Relaxed point defects in Ga4SnAs2Te (I-42m)

Each is one defect in a periodic cell, named by the atoms that it adds and removes. Nearby atoms may have rearranged, and its site needn't be the most stable one. Unless it was free, the lattice is the bulk crystal's, which may come from another functional.

One Te vacancy (As12Ga24Sn6Te5, charge -2), relaxed in r2SCAN+rVV10:
47
Lattice="2.9449 -8.8346 -5.965 2.9449 8.8346 -5.965 8.8346 -2.9449 5.965" pbc="T T T"
As 5.889 -2.92 -9.023
Ga 4.372 -4.247 -7.577
Ga 6.884 -0.978 -7.571
Ga 4.878 1.007 -7.576
Sn 8.591 -2.631 -6.091
Sn 3.158 2.621 -6.084
Sn 2.964 -8.819 -5.967
Te 5.855 5.84 -5.979
Te 5.935 -5.779 -5.942
Sn 3.287 -2.608 -5.864
Sn 8.519 2.607 -5.853
Ga 4.42 -7.344 -4.4
Ga 13.249 -4.412 -4.433
Ga 10.278 -1.505 -4.421
Ga 4.945 -0.983 -4.361
Ga 6.88 0.943 -4.372
Ga 4.293 4.261 -4.379
Ga 7.508 -4.218 -4.301
As 11.793 -2.944 -3.052
As 5.872 -8.792 -3.002
As 2.971 -5.895 -3.013
As 8.823 -0.075 -2.99
As 2.99 -0.001 -2.971
As 5.85 2.902 -2.994
As 11.783 2.907 -3.008
As 8.782 5.877 -2.97
As 8.87 -5.836 -2.935
As 5.916 -2.928 -2.914
Ga 10.472 1.247 -1.658
Ga 10.39 -10.353 -1.639
Ga 7.263 -7.261 -1.597
Ga 4.511 -4.547 -1.592
Ga 10.45 -4.441 -1.566
Ga 1.412 -1.418 -1.631
Ga 4.427 1.462 -1.562
Ga 7.133 4.559 -1.626
Ga 7.366 -1.478 -1.523
Te 8.801 2.902 -0.103
Te 8.951 -8.719 -0.03
Sn 5.873 -0.003 0.004
Te 8.749 -3.084 0.122
Ga 10.565 -7.141 1.59
Ga 4.424 -1.425 1.606
Ga 10.394 -1.446 1.623
Ga 7.29 1.425 1.627
Ga 7.089 -4.675 1.659
As 8.876 0.044 2.98

One As vacancy (As11Ga24Sn6Te6, charge -3), loosely relaxed in r2SCAN+rVV10:
47
Lattice="2.9449 -8.8346 -5.965 2.9449 8.8346 -5.965 8.8346 -2.9449 5.965" pbc="T T T"
Sn 5.88 0.011 -11.849
As 5.871 -2.97 -8.948
As 8.722 0.016 -8.846
Ga 5.473 2.995 -8.564
Ga 4.333 -4.373 -7.551
Ga 7.338 -1.543 -7.47
Sn 3.463 2.756 -6.478
Te 11.714 -0.038 -5.966
Te 5.727 -6.007 -5.86
Sn 8.779 -3.033 -5.916
Te 5.754 -0.011 -5.905
Sn 8.765 2.991 -5.922
Ga 7.393 1.431 -4.358
Ga 4.277 4.3 -4.446
Ga 7.365 -4.504 -4.339
Ga 13.205 -4.329 -4.28
Ga 4.419 -1.67 -4.333
Ga 10.238 -1.668 -4.288
Ga 3.975 -7.432 -3.94
As 8.819 -6.017 -2.974
As 2.998 -0.054 -3.012
As 8.833 -0.053 -2.967
As 5.863 2.932 -3.002
As 5.892 -3.067 -2.913
As 8.783 5.959 -2.939
As 11.778 -2.907 -2.824
Ga 10.361 -4.544 -1.666
Ga 10.427 -10.353 -1.614
Ga 4.316 -4.502 -1.574
Ga 7.284 -1.462 -1.609
Ga 1.383 -1.364 -1.598
Ga 10.469 1.349 -1.639
Ga 4.439 1.423 -1.576
Ga 7.278 4.439 -1.603
Ga 7.239 -7.322 -1.533
Te 8.832 -2.967 -0.008
Sn 5.858 -0.033 0.015
Te 8.86 2.872 -0.018
Sn 11.676 -5.973 0.057
Te 2.933 -2.847 0.078
Ga 10.665 -1.431 1.346
Ga 7.212 -4.393 1.642
Ga 7.345 1.334 1.606
Ga 10.246 -7.353 1.744
Ga 4.382 -1.328 1.706
As 8.998 -0.058 2.858
As 8.748 -5.775 2.966

One As vacancy (As11Ga24Sn6Te6, charge +1), loosely relaxed in r2SCAN+rVV10:
47
Lattice="2.9449 -8.8346 -5.965 2.9449 8.8346 -5.965 8.8346 -2.9449 5.965" pbc="T T T"
As 5.863 -2.921 -8.914
As 8.947 -0.088 -8.882
Ga 4.185 1.879 -7.882
Ga 4.327 -4.341 -7.525
Ga 7.315 -1.457 -7.527
Te 5.712 0.135 -6.107
Sn 8.732 2.903 -6.068
Te 5.994 -5.852 -5.965
Sn 8.805 -2.872 -5.992
Sn 14.649 -2.944 -5.971
Sn 2.875 -3.118 -5.755
Ga 4.763 -7.763 -4.636
Ga 4.362 -1.515 -4.38
Ga 10.263 -1.493 -4.39
Ga 7.351 1.471 -4.421
Ga 7.476 -4.297 -4.298
Ga 13.285 -4.34 -4.295
Ga 4.32 4.409 -4.345
Ga 1.858 -4.72 -3.707
As 8.894 -5.883 -2.99
As 5.883 -2.916 -3.002
As 11.727 -2.948 -2.969
As 2.955 -0.012 -2.97
As 8.812 0.01 -3.026
As 11.801 2.884 -2.983
As 5.888 2.962 -3.046
As 8.876 5.856 -2.967
Ga 4.318 -4.53 -1.871
Ga 4.518 1.419 -1.663
Ga 10.347 -10.291 -1.611
Ga 7.381 -7.28 -1.631
Ga 1.39 -1.429 -1.623
Ga 7.31 -1.378 -1.617
Ga 10.275 1.483 -1.614
Ga 7.242 4.512 -1.647
Ga 10.372 -4.546 -1.488
Te 2.94 -2.961 -0.028
Te 8.808 -2.943 0.002
Sn 5.903 0.029 -0.002
Sn 11.693 0.08 0.007
Te 8.789 3.021 0.001
Te 8.945 -8.731 0.145
Ga 7.281 -4.526 1.557
Ga 4.555 -1.48 1.583
Ga 10.383 -1.474 1.62
Ga 7.352 1.414 1.612
As 8.881 0.004 2.973

One As vacancy (As11Ga24Sn6Te6, charge -1), loosely relaxed in r2SCAN+rVV10:
47
Lattice="2.9449 -8.8346 -5.965 2.9449 8.8346 -5.965 8.8346 -2.9449 5.965" pbc="T T T"
As 5.905 -2.987 -8.955
As 8.797 -0.014 -8.828
Ga 4.818 1.539 -7.945
Ga 4.416 -4.401 -7.53
Ga 7.463 -1.642 -7.515
Sn 3.214 2.87 -6.195
Sn 2.976 -2.922 -5.983
Te 5.936 -0.063 -5.962
Sn 8.888 -3.053 -5.92
Sn 14.665 -2.892 -5.889
Te 5.729 -6.003 -5.793
Ga 7.362 -4.42 -4.359
Ga 4.424 -1.536 -4.354
Ga 10.318 -1.546 -4.386
Ga 7.427 1.547 -4.397
Ga 4.373 4.38 -4.418
Ga 13.261 -4.424 -4.35
Ga 3.882 -7.588 -3.786
As 8.826 -5.929 -2.977
As 5.865 -2.984 -2.977
As 11.803 -2.976 -2.968
As 2.978 0.006 -2.993
As 8.859 0.002 -3.046
As 5.874 2.952 -3.008
Ga 3.961 -4.561 -2.074
Ga 7.274 -1.386 -1.67
Ga 10.444 1.358 -1.679
Ga 10.352 -10.305 -1.584
Ga 10.331 -4.488 -1.621
Ga 1.38 -1.304 -1.58
Ga 4.427 1.468 -1.563
Ga 7.335 4.425 -1.625
Ga 7.299 -7.282 -1.535
Sn 5.643 -5.766 -0.208
Te 2.944 -2.869 -0.026
Te 8.829 -2.902 -0.037
Sn 5.886 0.028 -0.006
Te 8.88 2.841 -0.038
Te 8.94 -8.697 0.153
Ga 7.176 -4.412 1.49
Ga 10.514 -1.41 1.492
Ga 4.429 -1.348 1.626
Ga 7.337 1.374 1.642
Ga 10.744 -7.059 2.034
As 8.93 -0.025 2.949
As 8.789 -5.782 2.986
As 5.866 -2.892 2.995

One As vacancy (As11Ga24Sn6Te6, charge -2, atomic moments summing to 0.6 μB), loosely relaxed in r2SCAN+rVV10:
47
Lattice="2.9449 -8.8346 -5.965 2.9449 8.8346 -5.965 8.8346 -2.9449 5.965" pbc="T T T"
Sn 5.874 -0.007 -11.84
As 5.845 -2.972 -8.954
As 8.74 0.01 -8.846
Ga 5.51 3.021 -8.578
Ga 4.327 -4.388 -7.55
Ga 7.316 -1.536 -7.493
Sn 3.42 2.765 -6.448
Te 11.718 -0.061 -5.976
Te 5.745 -6.002 -5.862
Sn 8.759 -3.022 -5.924
Te 5.736 0.029 -5.944
Sn 8.798 2.962 -5.899
Te 5.884 5.966 -5.884
Ga 7.368 1.444 -4.361
Ga 4.282 4.302 -4.432
Ga 7.364 -4.49 -4.326
Ga 13.185 -4.331 -4.279
Ga 10.222 -1.664 -4.291
Ga 4.403 -1.646 -4.326
Ga 4.061 -7.408 -4.009
As 8.824 -6.006 -2.972
As 8.804 -0.054 -2.983
As 2.994 -0.038 -3.001
As 5.855 2.935 -2.997
As 5.884 -3.056 -2.912
As 8.789 5.942 -2.943
As 11.769 -2.892 -2.827
Ga 10.358 -4.53 -1.654
Ga 10.425 1.339 -1.655
Ga 10.431 -10.378 -1.626
Ga 7.279 -1.462 -1.597
Ga 1.415 -1.378 -1.591
Ga 4.449 1.42 -1.571
Ga 7.269 4.448 -1.608
Ga 7.258 -7.322 -1.537
Ga 4.366 -4.51 -1.534
Te 8.832 -2.971 -0.003
Sn 5.861 -0.031 0.022
Te 8.85 2.877 -0.02
Sn 11.69 -5.968 0.059
Ga 10.64 -1.429 1.37
Ga 7.231 -4.408 1.649
Ga 7.342 1.339 1.615
Ga 10.223 -7.377 1.701
Ga 4.397 -1.338 1.703
As 8.985 -0.064 2.868
As 8.774 -5.8 2.992

One Sn vacancy (As12Ga24Sn5Te6, charge -4), relaxed in r2SCAN+rVV10:
47
Lattice="2.9449 -8.8346 -5.965 2.9449 8.8346 -5.965 8.8346 -2.9449 5.965" pbc="T T T"
As 5.906 -2.846 -9.093
Ga 7.468 -1.542 -7.674
Ga 4.322 1.585 -7.672
Ga 4.44 -4.282 -7.647
Te 5.826 -5.92 -5.992
Sn 8.826 -2.945 -5.984
Te 5.857 -0.009 -6.012
Sn 2.949 2.954 -5.974
Te 11.788 -0.017 -5.945
Ga 3.884 -7.924 -4.974
Ga 13.711 -3.93 -4.828
Ga 7.391 -4.401 -4.395
Ga 7.4 1.52 -4.387
Ga 4.392 4.388 -4.364
Ga 4.292 -1.49 -4.316
Ga 10.242 -1.51 -4.35
As 2.942 -5.963 -3.155
As 5.836 -8.814 -3.132
As 11.829 -2.935 -3.107
As 8.846 -5.903 -2.986
As 5.864 -2.959 -2.995
As 8.795 -0.01 -2.983
As 5.897 2.934 -2.98
As 2.891 -0.006 -2.866
As 11.776 3.045 -2.866
As 8.954 5.884 -2.834
Ga 7.271 -7.38 -1.655
Ga 4.383 -4.534 -1.674
Ga 10.415 -4.425 -1.662
Ga 7.275 -1.431 -1.584
Ga 4.47 1.43 -1.588
Ga 10.34 1.439 -1.616
Ga 7.34 4.445 -1.604
Ga 10.818 -10.771 -1.052
Ga 1.05 -0.997 -1.095
Sn 5.89 -5.885 -0.043
Sn 11.768 -5.895 -0.01
Te 2.963 -2.907 0.013
Te 8.845 -2.941 0.037
Te 8.885 2.981 0.043
Sn 5.889 0.002 0.056
Ga 10.286 -7.261 1.68
Ga 7.265 -4.51 1.677
Ga 4.534 -1.486 1.729
Ga 10.405 -1.362 1.7
Ga 7.392 1.378 1.663
As 8.851 -0.039 3.122

One Sn vacancy (As12Ga24Sn5Te6, charge +2), relaxed in r2SCAN+rVV10:
47
Lattice="2.9449 -8.8346 -5.965 2.9449 8.8346 -5.965 8.8346 -2.9449 5.965" pbc="T T T"
As 5.943 -3 -8.945
As 8.881 -0.084 -8.881
As 5.836 2.997 -8.905
Ga 4.313 -4.391 -7.575
Ga 7.369 -1.543 -7.501
Ga 4.381 1.502 -7.544
Te 5.845 -5.955 -5.978
Sn 8.802 -3.011 -5.963
Te 5.851 -0.019 -5.934
Ga 4.413 4.38 -4.454
Ga 10.241 -1.524 -4.427
Ga 7.425 1.526 -4.383
Ga 7.366 -4.39 -4.299
Ga 4.291 -1.542 -4.29
Ga 13.039 -4.647 -4.065
Ga 4.648 -7.149 -3.976
As 8.844 -5.9 -2.977
As 5.881 -2.916 -2.963
As 11.758 -2.901 -2.985
As 8.86 0.005 -3.046
As 2.89 0.065 -2.969
As 5.902 2.967 -3.046
Ga 0.999 -0.995 -1.691
Ga 4.505 1.426 -1.672
Ga 10.402 1.42 -1.706
Ga 7.289 4.485 -1.655
Ga 7.42 -7.381 -1.563
Ga 10.338 -4.468 -1.587
Ga 4.409 -4.348 -1.563
Ga 7.359 -1.394 -1.637
Sn 5.868 -5.907 -0.063
Te 2.765 -2.7 -0.058
Sn 5.93 0.03 -0.051
Sn 11.787 0.038 -0.068
Te 8.869 2.95 -0.066
Te 9.031 -9.043 -0.034
Sn 11.777 -5.878 -0.007
Te 8.839 -2.924 -0.005
Ga 7.264 -4.501 1.55
Ga 10.337 -7.294 1.57
Ga 4.524 -1.409 1.568
Ga 10.407 -1.364 1.555
Ga 7.308 1.402 1.643
As 8.813 -5.825 2.949
As 5.914 -2.981 2.967
As 8.863 -0.054 2.978
Ga 7.808 -1.947 4.276

One Sn vacancy (As12Ga24Sn5Te6, charge -2), relaxed in r2SCAN+rVV10:
47
Lattice="2.9449 -8.8346 -5.965 2.9449 8.8346 -5.965 8.8346 -2.9449 5.965" pbc="T T T"
As 6.014 -2.937 -9.003
Ga 4.439 -4.284 -7.592
Ga 7.5 -1.518 -7.599
Ga 4.349 1.547 -7.637
Sn 8.829 -2.985 -5.958
Te 5.842 -0.041 -5.963
Sn 2.97 2.942 -5.973
Sn 8.797 2.933 -5.995
Te 5.776 -5.962 -5.942
Ga 13.981 -4.171 -4.754
Ga 3.85 -7.702 -4.611
Ga 7.323 -4.37 -4.37
Ga 10.343 -1.599 -4.377
Ga 7.436 1.445 -4.371
Ga 4.463 4.331 -4.361
Ga 4.214 -1.492 -4.214
As 12.026 -2.984 -3.192
As 5.826 -8.775 -3.087
As 2.903 -5.851 -3.043
As 8.841 -5.846 -3.008
As 8.864 -0.092 -3.008
As 5.93 2.868 -2.975
As 5.841 -2.928 -2.946
As 11.662 2.991 -2.932
As 8.903 5.899 -2.878
As 2.735 -0.005 -2.76
Ga 7.312 -7.33 -1.668
Ga 10.49 -4.434 -1.726
Ga 4.361 -4.438 -1.603
Ga 7.325 -1.441 -1.583
Ga 4.422 1.405 -1.576
Ga 10.31 1.383 -1.608
Ga 7.334 4.419 -1.591
Ga 0.643 -1.106 -1.214
Te 8.932 -8.929 -0.062
Sn 11.773 -5.862 0.004
Te 8.879 -2.961 0.011
Te 2.85 -2.786 0.014
Sn 5.914 0.01 0.02
Te 8.936 3.006 0.033
Ga 10.28 -7.241 1.644
Ga 7.226 -4.478 1.614
Ga 7.345 1.464 1.607
Ga 4.513 -1.41 1.695
Ga 10.409 -1.38 1.666
As 8.884 0.067 3.003
Ga 7.92 -1.779 4.462

One Sn vacancy (As12Ga24Sn5Te6, charge -3, atomic moments summing to 0.6 μB), relaxed in r2SCAN+rVV10:
47
Lattice="2.9449 -8.8346 -5.965 2.9449 8.8346 -5.965 8.8346 -2.9449 5.965" pbc="T T T"
As 5.895 -2.833 -9.077
Ga 4.321 1.576 -7.656
Ga 4.442 -4.289 -7.633
Ga 7.454 -1.538 -7.648
Te 5.834 -5.911 -5.973
Sn 8.829 -2.945 -5.977
Te 11.832 -0.064 -5.952
Te 5.851 -0.009 -5.998
Sn 2.947 2.962 -5.971
Ga 3.938 -7.9 -4.905
Ga 13.685 -3.924 -4.786
Ga 7.4 -4.396 -4.384
Ga 7.388 1.514 -4.376
Ga 4.374 4.404 -4.358
Ga 4.305 -1.516 -4.303
Ga 10.242 -1.514 -4.345
As 5.838 -8.82 -3.104
As 2.934 -5.966 -3.135
As 11.823 -2.93 -3.086
As 8.852 -5.899 -2.979
As 5.878 -2.964 -2.978
As 8.8 -0.007 -2.982
As 5.891 2.946 -2.987
As 2.904 0.019 -2.88
As 11.763 3.031 -2.875
As 8.927 5.858 -2.855
Ga 7.292 -7.382 -1.658
Ga 4.375 -4.52 -1.679
Ga 10.417 -4.43 -1.653
Ga 7.285 -1.43 -1.577
Ga 10.323 1.439 -1.602
Ga 4.473 1.45 -1.577
Ga 7.333 4.428 -1.585
Ga 1.054 -0.975 -1.269
Sn 5.881 -5.897 -0.027
Sn 11.775 -5.892 -0.005
Te 2.905 -2.856 -0.012
Te 8.848 -2.944 0.039
Sn 5.893 0.004 0.052
Te 8.887 2.98 0.058
Ga 10.304 -7.267 1.667
Ga 7.267 -4.509 1.66
Ga 4.527 -1.467 1.719
Ga 10.402 -1.364 1.68
Ga 7.379 1.372 1.675
As 8.865 -0.053 3.123
Ga 7.883 -1.985 4.764

One Sn vacancy (As12Ga24Sn5Te6, charge +1, atomic moments summing to 0.5 μB), relaxed in r2SCAN+rVV10:
47
Lattice="2.9449 -8.8346 -5.965 2.9449 8.8346 -5.965 8.8346 -2.9449 5.965" pbc="T T T"
As 5.916 -2.954 -8.989
As 8.856 -0.102 -8.888
As 5.812 2.97 -8.909
Ga 4.324 -4.342 -7.614
Ga 4.318 1.497 -7.551
Ga 7.353 -1.593 -7.513
Te 5.816 -5.955 -5.972
Te 11.945 -0.214 -6.006
Sn 8.798 2.909 -6.012
Sn 8.808 -3.001 -5.939
Te 5.838 -0.023 -5.938
Ga 13.447 -4.243 -4.4
Ga 10.25 -1.532 -4.371
Ga 7.401 1.509 -4.361
Ga 4.406 4.392 -4.396
Ga 7.36 -4.402 -4.301
Ga 4.288 -1.546 -4.287
Ga 4.565 -7.23 -4.026
As 8.841 -5.911 -2.977
As 5.872 -2.933 -2.955
As 11.798 -2.926 -3.029
As 8.841 -0.004 -3.016
As 2.884 0.058 -2.953
As 5.891 2.952 -3.012
As 8.84 5.821 -2.984
Ga 0.964 -1.002 -1.69
Ga 7.398 -7.385 -1.573
Ga 10.383 -4.471 -1.638
Ga 4.398 -4.377 -1.567
Ga 7.342 -1.414 -1.611
Ga 4.489 1.415 -1.635
Ga 10.346 1.431 -1.645
Ga 7.294 4.44 -1.603
Te 2.768 -2.727 -0.055
Sn 11.771 -5.881 -0.008
Te 8.856 -2.944 -0.008
Sn 5.938 0.032 -0.018
Sn 11.794 0.056 -0.038
Te 8.911 3.001 -0.004
Ga 7.266 -4.511 1.55
Ga 10.321 -7.306 1.566
Ga 4.521 -1.425 1.583
Ga 10.405 -1.361 1.569
Ga 7.344 1.428 1.637
As 8.787 -5.853 2.967
As 8.861 -0.05 2.992
Ga 7.815 -1.98 4.253

One Sn vacancy (As12Ga24Sn5Te6, charge -1, atomic moments summing to 0.6 μB), loosely relaxed in r2SCAN+rVV10:
47
Lattice="2.9449 -8.8346 -5.965 2.9449 8.8346 -5.965 8.8346 -2.9449 5.965" pbc="T T T"
As 5.971 -2.91 -8.971
As 8.816 -0.022 -8.96
As 5.833 2.943 -8.952
Ga 4.41 -4.334 -7.586
Ga 4.314 1.549 -7.567
Ga 7.466 -1.563 -7.526
Sn 8.799 2.907 -6.008
Sn 2.965 3.004 -5.958
Te 5.718 -6.049 -5.919
Sn 8.809 -3.021 -5.91
Te 5.841 -0.026 -5.943
Ga 13.918 -3.969 -4.531
Ga 7.305 -4.447 -4.356
Ga 7.413 1.48 -4.354
Ga 3.978 -7.768 -4.346
Ga 10.293 -1.579 -4.339
Ga 4.257 -1.53 -4.266
Ga 4.435 4.398 -4.348
As 11.933 -2.952 -3.092
As 8.844 -5.895 -3.003
As 5.855 -2.95 -2.961
As 8.855 -0.035 -2.993
As 5.917 2.927 -2.977
As 11.705 2.989 -2.968
As 8.843 5.852 -2.974
As 2.826 0.034 -2.878
Ga 10.447 -4.466 -1.696
Ga 7.356 -7.371 -1.637
Ga 4.372 -4.432 -1.608
Ga 7.324 -1.436 -1.606
Ga 4.438 1.433 -1.591
Ga 10.322 1.441 -1.597
Ga 7.33 4.435 -1.57
Ga 0.832 -0.992 -1.517
Te 8.961 -9.008 -0.049
Sn 11.769 -5.893 -0.005
Te 8.873 -2.958 -0.012
Te 2.793 -2.747 -0.047
Sn 5.934 0.036 -0.01
Te 9.011 3.105 0.048
Ga 10.319 -7.299 1.621
Ga 7.252 -4.506 1.569
Ga 4.498 -1.399 1.623
Ga 10.404 -1.368 1.608
Ga 7.386 1.487 1.573
As 8.876 0.023 2.979
Ga 7.789 -1.859 4.271

One Ga vacancy (As12Ga23Sn6Te6, charge -3), loosely relaxed in r2SCAN+rVV10:
47
Lattice="2.9449 -8.8346 -5.965 2.9449 8.8346 -5.965 8.8346 -2.9449 5.965" pbc="T T T"
As 5.904 -2.931 -8.965
Ga 7.5 -1.507 -7.656
Ga 4.429 -4.366 -7.56
Ga 4.361 1.595 -7.648
Te 5.802 -5.988 -5.966
Sn 8.807 -2.952 -5.973
Te 5.868 -0.012 -6.004
Te 11.762 -0.004 -5.97
Sn 2.948 2.939 -5.971
Sn 3.393 -8.4 -5.505
Ga 7.355 -4.427 -4.432
Ga 13.442 -4.222 -4.435
Ga 4.324 -1.531 -4.361
Ga 10.249 -1.545 -4.365
Ga 7.41 1.523 -4.391
Ga 4.37 4.381 -4.365
As 5.776 -8.806 -3.186
As 2.945 -6.01 -3.179
As 8.8 -5.919 -3.004
As 5.858 -2.984 -3.011
As 11.768 -2.952 -2.994
As 8.812 -0.018 -2.997
As 5.895 2.94 -2.996
As 2.935 -0.005 -2.95
As 11.743 2.999 -2.939
As 8.894 5.867 -2.928
Ga 7.217 -7.425 -1.704
Ga 4.35 -4.569 -1.711
Ga 10.356 -4.5 -1.634
Ga 7.267 -1.441 -1.626
Ga 10.346 1.416 -1.609
Ga 4.462 1.458 -1.587
Ga 7.311 4.469 -1.607
Ga 10.54 -10.517 -1.428
Ga 1.274 -1.254 -1.435
Sn 5.869 -5.907 -0.087
Sn 11.749 -5.929 -0.002
Te 8.822 -2.955 0.008
Te 2.967 -2.948 -0.009
Sn 5.871 -0.022 0.007
Te 8.856 2.969 0.027
Ga 7.253 -4.516 1.601
Ga 10.374 -1.4 1.648
Ga 7.318 1.391 1.621
Ga 10.324 -7.31 1.696
Ga 4.48 -1.436 1.702
As 8.838 -0.007 3.027

One Ga vacancy (As12Ga23Sn6Te6, charge -2, atomic moments summing to 0.6 μB), loosely relaxed in r2SCAN+rVV10:
47
Lattice="2.9449 -8.8346 -5.965 2.9449 8.8346 -5.965 8.8346 -2.9449 5.965" pbc="T T T"
As 5.916 -2.931 -8.921
Ga 4.41 -4.387 -7.56
Ga 7.518 -1.505 -7.63
Ga 4.364 1.617 -7.624
Te 5.718 -6.068 -5.973
Sn 8.781 -2.987 -5.952
Te 5.874 -0.005 -6.01
Te 11.737 0.006 -5.951
Sn 2.948 2.949 -5.948
Sn 3.278 -8.518 -5.635
Ga 7.311 -4.48 -4.434
Ga 4.334 -1.554 -4.392
Ga 10.229 -1.557 -4.354
Ga 7.413 1.529 -4.392
Ga 4.376 4.398 -4.358
Ga 13.428 -4.226 -4.285
As 5.76 -8.831 -3.202
As 2.931 -6.033 -3.196
As 8.778 -5.943 -3.011
As 5.845 -3.007 -3.022
As 2.976 0.002 -2.984
As 8.824 -0.002 -2.99
As 5.917 2.965 -2.993
As 11.754 -2.934 -2.949
Ga 7.193 -7.438 -1.721
Ga 4.354 -4.599 -1.73
Ga 10.329 -4.52 -1.636
Ga 7.264 -1.442 -1.641
Ga 10.369 1.438 -1.598
Ga 4.463 1.48 -1.599
Ga 7.332 4.498 -1.598
Ga 10.495 -10.388 -1.464
Ga 1.421 -1.289 -1.472
Sn 5.882 -5.909 -0.085
Sn 11.729 -5.951 -0.01
Te 3.008 -2.949 0.002
Te 8.823 -2.948 -0.003
Sn 5.873 -0.007 -0.013
Te 8.909 3.026 0.043
Ga 7.275 -4.501 1.606
Ga 10.367 -1.405 1.646
Ga 7.32 1.422 1.59
Ga 10.327 -7.311 1.712
Ga 4.514 -1.411 1.721
As 8.827 -5.806 3.045
As 5.981 -2.948 3.049
As 8.828 0.019 2.997

One interstitial Te atom (As12Ga24Sn6Te7, charge -2), loosely relaxed in r2SCAN+rVV10:
49
Lattice="2.9449 -8.8346 -5.965 2.9449 8.8346 -5.965 8.8346 -2.9449 5.965" pbc="T T T"
As 5.949 2.895 -8.883
As 6.289 -2.823 -8.622
Ga 4.297 -4.287 -7.854
Ga 7.846 -1.442 -7.384
Ga 4.416 1.661 -7.31
Sn 3.051 -2.98 -6.051
Te 5.817 -5.871 -5.961
Te 5.947 -0.092 -5.949
Te 11.802 -0.033 -5.922
Sn 8.797 2.941 -5.851
Sn 9.038 -3.118 -5.849
Ga 4.311 -7.471 -4.377
Ga 4.309 4.549 -4.387
Ga 7.375 -4.379 -4.33
Ga 10.436 -1.67 -4.306
Ga 4.338 -1.568 -4.322
Ga 7.375 1.434 -4.344
Ga 10.111 -7.555 -4.067
Ga 13.547 -4.255 -3.851
As 5.7 2.859 -3.176
As 8.84 -0.185 -3.122
As 8.526 6.035 -3.132
As 5.959 -8.676 -2.961
As 2.87 -0.044 -2.98
As 8.801 -5.826 -2.872
As 5.892 -2.938 -2.941
As 11.884 -2.833 -2.709
Ga 10.478 1.198 -1.936
Ga 7.036 4.414 -1.887
Ga 1.336 -1.535 -1.65
Ga 4.367 1.455 -1.652
Ga 4.51 -4.478 -1.568
Ga 7.361 -1.439 -1.574
Ga 10.095 -10.666 -1.518
Ga 7.331 -7.214 -1.492
Ga 10.363 -4.423 -1.508
Te 9.337 3.426 -1.382
Sn 5.976 0.184 -0.119
Te 2.987 -2.865 -0.023
Te 8.715 -3.036 0.089
Sn 11.63 0.116 0.119
Sn 11.66 5.709 0.056
Ga 10.614 -7.424 1.521
Ga 4.467 -1.119 1.504
Te 9.45 2.352 1.548
Ga 10.207 -1.455 1.675
Ga 7.099 -4.646 1.978
As 9.05 -6.069 2.762
As 8.62 -0.319 3.227

One interstitial Te atom (As12Ga24Sn6Te7, charge -1, atomic moments summing to 0.5 μB), loosely relaxed in r2SCAN+rVV10:
49
Lattice="2.9449 -8.8346 -5.965 2.9449 8.8346 -5.965 8.8346 -2.9449 5.965" pbc="T T T"
As 5.939 2.904 -8.899
As 6.214 -2.888 -8.648
Ga 4.385 -4.356 -7.682
Ga 7.75 -1.49 -7.371
Ga 4.413 1.645 -7.358
Sn 3.038 -2.958 -6.029
Te 5.84 -5.899 -5.917
Sn 9.011 -3.118 -5.86
Te 5.929 -0.069 -5.95
Te 11.801 -0.031 -5.923
Sn 8.793 2.935 -5.877
Ga 4.291 4.504 -4.401
Ga 4.326 -7.497 -4.334
Ga 7.374 -4.365 -4.306
Ga 10.419 -1.667 -4.329
Ga 4.332 -1.542 -4.31
Ga 7.372 1.456 -4.348
Ga 10.071 -7.519 -4.057
Ga 13.512 -4.278 -3.848
As 5.7 2.858 -3.164
As 8.828 -0.167 -3.14
As 5.956 -8.773 -2.954
As 2.877 -0.021 -2.963
As 5.883 -2.922 -2.938
As 8.762 -5.833 -2.843
As 11.855 -2.847 -2.732
Ga 10.451 1.227 -1.962
Ga 7.037 4.421 -1.887
Ga 4.502 -4.481 -1.58
Ga 1.343 -1.505 -1.631
Ga 7.344 -1.405 -1.592
Ga 4.386 1.448 -1.632
Ga 10.189 -10.607 -1.495
Ga 7.292 -7.276 -1.499
Ga 10.358 -4.438 -1.521
Te 9.298 3.426 -1.246
Sn 5.959 0.157 -0.08
Te 2.976 -2.895 -0.018
Te 8.769 -2.97 0.064
Sn 11.64 0.11 0.059
Sn 11.684 5.712 0.095
Te 9.391 2.363 1.408
Ga 10.572 -7.395 1.526
Ga 4.489 -1.226 1.511
Ga 7.251 -4.545 1.748
Ga 10.263 -1.41 1.681
As 9.011 -6.018 2.785
As 5.709 -2.87 2.857
As 8.686 -0.224 3.211

One interstitial As atom (As13Ga24Sn6Te6, charge +1), loosely relaxed in r2SCAN+rVV10:
49
Lattice="2.9449 -8.8346 -5.965 2.9449 8.8346 -5.965 8.8346 -2.9449 5.965" pbc="T T T"
As 5.658 2.387 -9.246
As 5.864 -2.997 -9.023
As 8.851 -0.031 -8.857
Ga 4.11 1.193 -7.72
Ga 4.356 -4.365 -7.61
Ga 7.348 -1.6 -7.615
As 6.19 3.271 -7.067
Sn 3.021 2.925 -6.097
Te 5.883 -5.917 -5.978
Sn 8.785 -2.994 -6.025
Te 5.883 -0.018 -6.02
Te 11.676 0.02 -6.008
Sn 2.974 -3.003 -5.939
Ga 4.506 -7.676 -4.496
Ga 7.434 -4.421 -4.364
Ga 13.279 -4.438 -4.421
Ga 10.197 -1.593 -4.416
Ga 4.368 -1.478 -4.403
Ga 7.457 1.496 -4.357
Ga 4.411 4.369 -4.443
As 11.582 -3.204 -3.101
As 6.047 -2.761 -3.082
As 8.789 -5.972 -3
As 2.962 0.037 -3.031
As 8.915 -0.002 -3.028
As 5.909 2.935 -3.049
Ga 1.338 -1.356 -1.772
Ga 10.419 1.43 -1.688
Ga 10.352 -10.277 -1.611
Ga 7.208 -7.245 -1.631
Ga 10.277 -4.64 -1.582
Ga 7.417 -1.321 -1.607
Ga 4.496 1.43 -1.639
Ga 7.298 4.451 -1.65
Ga 4.598 -3.68 -1.428
Te 8.837 2.893 -0.092
Sn 11.706 5.858 -0.086
Sn 5.811 -5.797 -0.041
Te 8.868 -2.943 -0.027
Sn 5.915 0.02 -0.022
Te 2.871 -2.527 0.224
Ga 10.392 -7.451 1.573
Ga 7.319 -4.389 1.601
Ga 10.4 -1.378 1.565
Ga 7.328 1.408 1.583
Ga 4.604 -1.287 1.771
As 8.867 -5.934 2.865
As 8.852 0.01 2.94
As 5.928 -2.937 3.024
